Relaxed structures: P6/mmm YB2(10-11) on I4/mcm Mo5Ge3(100)

6 cells of YB2(10-11) on 2 of Mo5Ge3(100), with [10-1-2] along [010]; the film is strained by +2.4% and +0.2% in the plane and −0.4% along its normal. The learned potential PET-MAD placed the film on the substrate, for up to three pairs of terminations. DFT then relaxed up to 6 Å on each side of the interface, with the rest of the substrate held and the rest of the film rigid, and the same atoms of each slab alone.

The interface (72 B, 36 Ge, 60 Mo and 36 Y atoms), relaxed in r2SCAN+rVV10:
204
Lattice="0 9.8316 0 -9.9059 0 0 0 0 43.2" pbc="T T F"
Mo -7.427 4.233 7.556
Mo -2.474 4.233 7.556
Mo -9.904 5.597 7.555
Mo -4.951 5.597 7.555
Ge -9.9 3.061 8.054
Ge -4.947 3.061 8.054
Ge -7.426 6.77 8.053
Ge -2.473 6.77 8.053
Mo -7.429 2.28 9.178
Mo -2.476 2.28 9.178
Mo -4.952 7.553 9.176
Mo 0.001 7.553 9.176
Ge -8.666 0 9.632
Ge -6.189 0.003 9.632
Ge -3.713 0 9.632
Ge -1.236 0.003 9.632
Mo -8.664 4.918 9.835
Mo -6.189 4.919 9.835
Mo -3.711 4.918 9.835
Mo -1.236 4.919 9.835
Mo -4.953 2.252 10.557
Mo 0 2.252 10.557
Mo -7.428 7.584 10.557
Mo -2.475 7.584 10.557
Ge -7.428 3.252 11.515
Ge -2.475 3.252 11.515
Ge -9.902 6.584 11.515
Ge -4.949 6.584 11.515
Mo -7.432 0.705 12.036
Mo -2.479 0.705 12.036
Mo -9.903 9.127 12.032
Mo -4.95 9.127 12.032
Mo -4.953 4.154 12.492
Mo -0.001 4.154 12.492
Mo -7.426 5.678 12.492
Mo -2.473 5.678 12.492
Ge -4.953 1.651 13.086
Ge 0 1.651 13.086
Ge -7.429 8.18 13.086
Ge -2.476 8.18 13.086
Mo -7.429 2.657 13.977
Mo -2.476 2.657 13.977
Mo -4.953 7.174 13.977
Mo 0 7.174 13.977
Mo -8.668 0 14.737
Mo -6.191 0 14.737
Mo -3.715 0 14.737
Mo -1.238 0 14.737
Ge -8.668 4.916 14.737
Ge -6.191 4.916 14.737
Ge -3.715 4.916 14.737
Ge -1.238 4.916 14.737
Mo -4.953 2.657 15.498
Mo 0 2.657 15.498
Mo -7.429 7.174 15.498
Mo -2.476 7.174 15.498
Ge -7.429 1.651 16.389
Ge -2.476 1.651 16.389
Ge -4.953 8.18 16.389
Ge 0 8.18 16.389
Mo -7.426 4.148 16.983
Mo -2.49 4.14 17.008
Mo -4.94 5.675 17.005
Mo -0.027 5.692 16.979
Mo -9.899 0.724 17.445
Mo -4.944 0.713 17.452
Mo -7.427 9.115 17.451
Mo -2.482 9.098 17.457
Ge -7.413 6.592 17.947
Ge -4.954 3.234 18.008
Ge -0.018 3.261 17.971
Ge -2.506 6.558 18.008
Mo -7.413 2.231 18.853
Mo -2.493 2.26 18.904
Mo -4.939 7.607 18.864
Mo -0.024 7.582 18.86
Mo -8.693 4.962 19.534
Mo -6.193 4.942 19.598
Mo -3.705 4.86 19.703
Mo -1.246 4.909 19.658
Ge -6.17 0.043 19.874
Ge -3.709 0.021 19.912
Ge -8.663 9.829 19.872
Ge -1.239 9.828 19.866
Mo -9.863 2.258 20.302
Mo -7.423 7.596 20.282
Mo -2.47 7.541 20.355
Mo -4.955 2.371 20.481
Ge -7.426 3.153 21.198
Ge -4.892 6.724 21.242
Ge -0.075 6.81 21.328
Ge -2.388 2.966 21.401
Mo -9.737 4.251 21.928
Mo -7.508 5.703 21.922
Mo -5.151 4.335 22.201
Mo -2.425 5.37 22.3
B -0.678 5.086 23.864
B -6.838 5.178 23.881
Y -3.836 2.384 24.025
Y -0.581 2.388 24.008
Y -7.153 2.479 23.995
B -3.833 5.048 23.951
Y -8.793 7.518 24.024
Y -5.473 7.509 23.99
Y -2.172 7.644 24.04
B -8.797 0.285 24.097
B -5.504 0.29 24.1
B -2.202 0.321 24.117
B -8.864 4.638 24.34
B -7.143 9.588 24.531
B -5.413 4.553 24.61
B -2.21 4.615 24.603
B -3.854 9.598 24.571
B -0.528 9.603 24.566
B -8.809 3.482 25.996
B -2.2 3.485 26.034
B -7.136 8.368 26.027
B -3.85 8.383 26.034
B -0.528 8.384 26.039
B -5.465 3.462 26.064
Y -7.154 5.679 26.378
Y -3.835 5.726 26.439
Y -0.526 5.713 26.384
Y -8.792 0.812 26.472
Y -5.495 0.81 26.481
Y -2.185 0.799 26.493
B -3.844 2.93 26.804
B -0.534 2.95 26.761
B -7.146 2.95 26.769
B -8.785 7.836 26.774
B -5.5 7.841 26.77
B -2.185 7.841 26.778
B -7.151 1.8 28.32
B -3.835 1.796 28.329
B -0.533 1.802 28.322
B -8.792 6.701 28.304
B -5.501 6.7 28.3
B -2.18 6.705 28.31
Y -8.792 3.968 28.687
Y -5.49 3.968 28.687
Y -2.188 3.968 28.687
Y -7.141 8.884 28.687
Y -3.839 8.884 28.687
Y -0.537 8.884 28.687
B -8.792 1.22 29.068
B -5.49 1.22 29.068
B -2.188 1.22 29.068
B -7.141 6.136 29.068
B -3.839 6.136 29.068
B -0.537 6.136 29.068
B -8.792 0.062 30.591
B -5.49 0.062 30.591
B -2.188 0.062 30.591
B -7.141 4.978 30.591
B -3.839 4.978 30.591
B -0.537 4.978 30.591
Y -7.141 2.23 30.972
Y -3.839 2.23 30.972
Y -0.537 2.23 30.972
Y -8.792 7.146 30.972
Y -5.49 7.146 30.972
Y -2.188 7.146 30.972
B -8.791 4.393 31.341
B -5.489 4.393 31.341
B -2.187 4.393 31.341
B -7.14 9.308 31.341
B -3.838 9.308 31.341
B -0.536 9.308 31.341
B -8.793 3.245 32.916
B -5.491 3.245 32.916
B -2.189 3.245 32.916
B -7.142 8.16 32.916
B -3.84 8.16 32.916
B -0.538 8.16 32.916
Y -8.793 0.476 33.206
Y -5.491 0.476 33.206
Y -2.189 0.476 33.206
Y -7.141 5.392 33.206
Y -3.84 5.392 33.206
Y -0.538 5.392 33.206
B -7.141 2.703 33.634
B -3.839 2.703 33.634
B -0.537 2.703 33.634
B -8.792 7.619 33.634
B -5.49 7.619 33.634
B -2.188 7.619 33.634
B -7.14 1.42 35.205
B -3.838 1.42 35.205
B -0.536 1.42 35.205
B -8.791 6.336 35.205
B -5.489 6.336 35.205
B -2.187 6.336 35.205
B -8.79 0.877 35.642
B -5.488 0.877 35.642
B -2.186 0.877 35.642
B -7.139 5.793 35.642
B -3.837 5.793 35.642
B -0.535 5.793 35.642
Y -8.792 3.586 35.66
Y -5.49 3.586 35.66
Y -2.188 3.586 35.66
Y -7.141 8.502 35.66
Y -3.839 8.502 35.66
Y -0.537 8.502 35.66

The strained slab of P6/mmm YB2(10-11) alone (72 B and 36 Y atoms), relaxed in r2SCAN+rVV10:
108
Lattice="0 9.8316 0 -9.9059 0 0 0 0 25.6" pbc="T T F"
B -8.796 0.3 7.015
B -5.494 0.3 7.015
B -2.192 0.3 7.015
Y -7.145 2.517 7.01
Y -3.843 2.517 7.01
Y -0.541 2.517 7.01
B -7.145 5.216 7.015
B -3.843 5.216 7.015
B -0.541 5.216 7.015
Y -8.796 7.432 7.01
Y -5.494 7.432 7.01
Y -2.192 7.432 7.01
B -8.796 4.68 7.486
B -5.494 4.68 7.485
B -2.192 4.68 7.485
B -7.145 9.596 7.485
B -3.843 9.596 7.485
B -0.541 9.596 7.485
B -8.796 3.434 8.995
B -5.494 3.434 8.995
B -2.192 3.434 8.995
B -7.145 8.35 8.995
B -3.843 8.35 8.995
B -0.541 8.35 8.995
Y -8.796 0.775 9.425
Y -5.494 0.775 9.425
Y -2.192 0.775 9.425
Y -7.145 5.691 9.425
Y -3.843 5.691 9.425
Y -0.541 5.691 9.425
B -7.144 2.907 9.736
B -3.843 2.907 9.736
B -0.541 2.907 9.735
B -8.796 7.823 9.736
B -5.494 7.823 9.736
B -2.192 7.823 9.736
B -7.145 1.766 11.284
B -3.843 1.766 11.284
B -0.541 1.766 11.284
B -8.796 6.682 11.284
B -5.494 6.682 11.284
B -2.192 6.682 11.284
Y -8.796 3.944 11.656
Y -5.494 3.944 11.656
Y -2.192 3.944 11.656
Y -7.145 8.86 11.656
Y -3.843 8.86 11.656
Y -0.541 8.86 11.656
B -8.796 1.196 12.037
B -5.494 1.196 12.037
B -2.192 1.196 12.037
B -7.145 6.112 12.037
B -3.843 6.112 12.037
B -0.541 6.112 12.037
B -8.796 0.038 13.56
B -5.494 0.038 13.56
B -2.192 0.038 13.56
B -7.145 4.954 13.56
B -3.843 4.954 13.56
B -0.541 4.954 13.56
Y -7.145 2.206 13.941
Y -3.843 2.206 13.941
Y -0.541 2.206 13.941
Y -8.796 7.122 13.941
Y -5.494 7.122 13.941
Y -2.192 7.122 13.941
B -8.794 4.369 14.31
B -5.492 4.369 14.31
B -2.191 4.369 14.31
B -7.144 9.284 14.31
B -3.841 9.284 14.31
B -0.539 9.284 14.31
B -8.797 3.221 15.885
B -5.495 3.221 15.885
B -2.193 3.221 15.885
B -7.146 8.137 15.885
B -3.844 8.137 15.885
B -0.542 8.137 15.885
Y -8.796 0.452 16.174
Y -5.494 0.452 16.174
Y -2.192 0.452 16.174
Y -7.145 5.368 16.174
Y -3.843 5.368 16.174
Y -0.541 5.368 16.174
B -7.145 2.679 16.603
B -3.843 2.679 16.603
B -0.541 2.679 16.603
B -8.796 7.595 16.603
B -5.494 7.595 16.603
B -2.192 7.595 16.603
B -7.144 1.396 18.174
B -3.842 1.396 18.174
B -0.54 1.396 18.174
B -8.795 6.312 18.174
B -5.493 6.312 18.174
B -2.191 6.312 18.174
B -8.793 0.854 18.611
B -5.491 0.854 18.611
B -2.189 0.854 18.611
Y -8.796 3.563 18.629
Y -5.494 3.563 18.629
Y -2.192 3.563 18.629
B -7.142 5.769 18.611
B -3.84 5.769 18.611
B -0.538 5.769 18.611
Y -7.145 8.478 18.629
Y -3.843 8.478 18.629
Y -0.541 8.478 18.629
